Relaxed structures from a DFT study of these cases:
- interstitial B in Ti2AlC (P63/mmc)
- a neutral Al vacancy in Ti2AlC (P63/mmc)
- B trapped at a vacancy of Al in Ti2AlC (P63/mmc)
- a neutral C vacancy in Ti2AlC (P63/mmc)
- B trapped at a vacancy of C in Ti2AlC (P63/mmc)
- a neutral Ti vacancy in Ti2AlC (P63/mmc); reconstructed, with one Al atom moved from its own site to a site of Ti
- B trapped at a vacancy of Ti in Ti2AlC (P63/mmc)
- B migration by the interstitial mechanism in Ti2AlC (P63/mmc)

They can include metastable forms, forms that only their symmetry keeps from distorting, and reference structures, such as a clean host or a free molecule. Many lattices were held, and may come from another functional. Learned potentials proposed many of the starting structures, and made any amorphous part.

A supercell (32 Al, 1 B, 32 C and 63 Ti atoms), relaxed in r2SCAN:
128
Lattice="6.1131 -10.5883 0 -6.1131 -10.5883 0 0 0 -13.7095" pbc="T T T"
C -3.066 -10.593 -13.705
C 3.065 -10.593 -13.705
C 0 -5.284 -13.706
Ti 0 -19.441 -12.558
Ti -1.527 -16.765 -12.57
Ti 1.527 -16.765 -12.57
Ti -3.081 -14.102 -12.558
Ti 0 -14.118 -12.57
Ti 3.081 -14.103 -12.558
Ti -1.526 -11.47 -12.558
Ti 1.526 -11.47 -12.558
Ti -3.054 -8.823 -12.559
Ti 0 -8.824 -12.558
Ti 3.054 -8.823 -12.559
Ti -1.528 -6.18 -12.56
Ti 1.528 -6.18 -12.56
Ti -4.554 -11.454 -12.492
Ti 4.554 -11.454 -12.492
Ti 0 -3.564 -12.493
Al 0 -17.647 -10.294
Al -1.529 -14.997 -10.294
Al 1.529 -14.997 -10.294
Al -3.042 -12.361 -10.275
Al 0 -12.355 -10.286
Al 3.042 -12.361 -10.274
Al -4.586 -9.687 -10.274
Al -1.529 -9.706 -10.284
Al 1.529 -9.706 -10.284
Al 4.586 -9.687 -10.274
Al -3.058 -7.057 -10.285
Al 0 -7.057 -10.283
Al 3.058 -7.057 -10.285
Al -1.543 -4.417 -10.274
Al 1.543 -4.417 -10.274
Al 0 -1.764 -10.264
Ti 0 -19.41 -8.007
Ti -1.527 -16.765 -8.008
Ti 1.527 -16.765 -8.008
Ti -3.055 -14.119 -8.007
Ti 0 -14.12 -8.008
Ti 3.055 -14.119 -8.006
Ti -4.584 -11.471 -8.01
Ti -1.525 -11.471 -8.005
Ti 1.525 -11.471 -8.005
Ti 4.584 -11.471 -8.01
Ti -3.055 -8.822 -8.006
Ti 0 -8.824 -8
Ti 3.055 -8.822 -8.006
Ti -1.529 -6.18 -8.006
Ti 1.53 -6.18 -8.006
Ti 0 -3.531 -8.01
C 0 -15.882 -6.855
C -1.527 -13.236 -6.856
C 1.527 -13.236 -6.856
C -3.056 -10.588 -6.861
C 0 -10.588 -6.85
C 3.056 -10.588 -6.861
C -4.585 -7.94 -6.857
C -1.528 -7.942 -6.851
C 1.528 -7.942 -6.851
C 4.585 -7.94 -6.857
C -3.058 -5.295 -6.857
C 0 -5.295 -6.862
C 3.058 -5.295 -6.857
C -1.529 -2.648 -6.858
C 1.529 -2.648 -6.858
C 0 0.001 -6.859
Ti 0 -17.649 -5.702
Ti -1.531 -14.999 -5.702
Ti 1.531 -14.999 -5.702
Ti -3.057 -12.353 -5.711
Ti 0 -12.355 -5.705
Ti 3.057 -12.353 -5.711
Ti -4.585 -9.705 -5.71
Ti -1.533 -9.708 -5.698
Ti 1.533 -9.708 -5.698
Ti 4.585 -9.705 -5.71
Ti -3.058 -7.058 -5.705
Ti 0 -7.054 -5.699
Ti 3.058 -7.058 -5.705
Ti -1.528 -4.412 -5.711
Ti 1.528 -4.412 -5.711
Ti 0 -1.764 -5.708
Al 0 -19.428 -3.428
Al -1.528 -16.764 -3.426
Al 1.529 -16.764 -3.426
Al -3.069 -14.117 -3.427
Al 0 -14.124 -3.426
Al 3.069 -14.117 -3.427
Al -4.572 -11.465 -3.446
Al -1.523 -11.474 -3.424
Al 1.523 -11.474 -3.424
Al 4.574 -11.465 -3.445
Al -3.057 -8.819 -3.426
Al 0 -8.823 -3.425
Al 3.057 -8.819 -3.426
Al -1.532 -6.178 -3.426
Al 1.532 -6.178 -3.426
Al 0 -3.551 -3.447
Ti 0 -17.657 -1.153
Ti -1.537 -14.995 -1.152
Ti 1.537 -14.995 -1.152
Ti 0 -12.353 -1.152
Ti -4.595 -9.736 -1.151
Ti 4.595 -9.736 -1.151
Ti -3.057 -7.058 -1.154
Ti 3.057 -7.058 -1.154
Ti -1.507 -4.388 -1.15
Ti 1.507 -4.388 -1.15
Ti -3.088 -12.347 -1.148
Ti 3.088 -12.347 -1.148
Ti -1.527 -9.704 -1.148
Ti 1.526 -9.704 -1.148
Ti 0 -7.06 -1.149
B 0 -1.765 -0.212
C 0 -15.882 -0.01
C -1.549 -13.229 -0.006
C 1.549 -13.229 -0.006
C 0 -10.591 -0.001
C -4.59 -7.963 -0.007
C 4.589 -7.963 -0.007
C -1.531 -7.94 -0.001
C 1.53 -7.94 -0.001
C -3.041 -5.279 -0.006
C 3.041 -5.279 -0.006
C -1.421 -2.586 -0.008
C 1.421 -2.586 -0.008
C 0 -0.124 -0.009

A supercell (32 Al, 1 B, 32 C and 63 Ti atoms), relaxed in r2SCAN:
128
Lattice="6.1131 -10.5883 0 -6.1131 -10.5883 0 0 0 -13.7095" pbc="T T T"
C -0.001 -21.142 -13.69
C -1.53 -18.523 -13.706
C 1.529 -18.523 -13.706
C -3.069 -10.587 -13.705
C 0 -10.59 -13.701
C 3.068 -10.587 -13.705
Ti -1.534 -16.749 -12.568
Ti 1.533 -16.749 -12.568
Ti -3.064 -14.123 -12.584
Ti 0 -14.117 -12.565
Ti 3.063 -14.123 -12.584
Ti -4.6 -11.483 -12.571
Ti -1.533 -11.471 -12.557
Ti 1.532 -11.471 -12.557
Ti 4.599 -11.483 -12.571
Ti -3.054 -8.818 -12.554
Ti 0 -8.819 -12.554
Ti 3.053 -8.818 -12.554
Ti -1.52 -6.161 -12.588
Ti 1.519 -6.161 -12.588
Ti 0 -3.511 -12.617
Ti 0 -19.384 -12.545
Al -0.001 -17.626 -10.279
Al -1.54 -14.992 -10.282
Al 1.539 -14.992 -10.282
Al -3.073 -12.368 -10.283
Al -0.001 -12.358 -10.284
Al 3.072 -12.369 -10.283
Al -4.59 -9.718 -10.28
Al -1.53 -9.704 -10.281
Al 1.529 -9.704 -10.281
Al 4.589 -9.718 -10.28
Al -3.047 -7.041 -10.286
Al 0 -7.042 -10.284
Al 3.046 -7.041 -10.286
Al -1.514 -4.399 -10.287
Al 1.513 -4.399 -10.287
Al 0 -1.782 -10.284
Ti -0.001 -19.42 -8.002
Ti -1.534 -16.764 -7.998
Ti 1.533 -16.764 -7.998
Ti -3.076 -14.125 -7.978
Ti 0 -14.122 -8.002
Ti 3.075 -14.125 -7.978
Ti -4.59 -11.485 -7.986
Ti -1.532 -11.475 -8.004
Ti 1.532 -11.475 -8.004
Ti 4.589 -11.485 -7.986
Ti -3.057 -8.826 -8.005
Ti 0 -8.823 -8
Ti 3.056 -8.826 -8.005
Ti -1.526 -6.169 -7.981
Ti 1.525 -6.169 -7.981
Ti 0 -3.532 -7.964
C 0 -15.884 -6.853
C -1.533 -13.24 -6.853
C 1.532 -13.24 -6.853
C -3.059 -10.589 -6.854
C 0 -10.592 -6.857
C 3.058 -10.589 -6.854
C -4.586 -7.944 -6.854
C 4.585 -7.944 -6.854
C -1.526 -7.943 -6.849
C 1.525 -7.943 -6.849
C -3.046 -5.294 -6.828
C 0 -5.295 -6.83
C 3.045 -5.293 -6.828
C -1.523 -2.658 -6.801
C 1.522 -2.658 -6.801
C 0 -0.014 -6.835
Ti 0 -17.649 -5.7
Ti -1.53 -15.006 -5.697
Ti 1.53 -15.006 -5.697
Ti 0 -12.357 -5.703
Ti -3.051 -12.348 -5.69
Ti 3.051 -12.348 -5.69
Ti -4.585 -9.705 -5.694
Ti -1.53 -9.709 -5.702
Ti 1.529 -9.709 -5.702
Ti 4.584 -9.704 -5.694
Ti -3.059 -7.066 -5.699
Ti 0 -7.061 -5.678
Ti 3.058 -7.065 -5.699
Ti 0 -1.767 -5.673
Ti -1.494 -4.424 -5.608
Ti 1.494 -4.423 -5.608
B -0.001 -4.463 -3.556
Al -0.001 -19.388 -3.421
Al -1.529 -16.762 -3.427
Al 1.528 -16.762 -3.427
Al -2.962 -14.064 -3.433
Al -0.001 -14.132 -3.428
Al 2.963 -14.063 -3.433
Al -4.523 -11.413 -3.425
Al -1.49 -11.447 -3.425
Al 1.489 -11.447 -3.425
Al 4.522 -11.412 -3.425
Al -3.057 -8.844 -3.423
Al 0 -8.836 -3.421
Al 3.056 -8.844 -3.423
Al -1.577 -6.228 -3.425
Al 1.576 -6.228 -3.426
Ti -1.495 -4.405 -1.255
Ti 1.494 -4.405 -1.256
Ti 0 -17.633 -1.152
Ti -1.529 -14.998 -1.161
Ti 1.529 -14.998 -1.161
Ti 0 -12.352 -1.151
Ti -3.065 -12.339 -1.161
Ti 3.064 -12.339 -1.161
Ti -3.056 -7.061 -1.157
Ti 0 -7.069 -1.168
Ti 3.055 -7.061 -1.157
Ti -4.589 -9.696 -1.146
Ti -1.525 -9.703 -1.141
Ti 1.525 -9.703 -1.141
Ti 4.588 -9.696 -1.146
Al -0.001 -1.693 -1.131
C 0 -5.277 -0.052
C 0 -15.875 -0.005
C -1.538 -13.232 -0.006
C 1.537 -13.232 -0.006
C -1.528 -7.937 0
C 1.528 -7.937 0
C -3.035 -5.28 -0.038
C 3.034 -5.279 -0.038
C -1.529 -2.654 -0.049
C 1.528 -2.654 -0.049
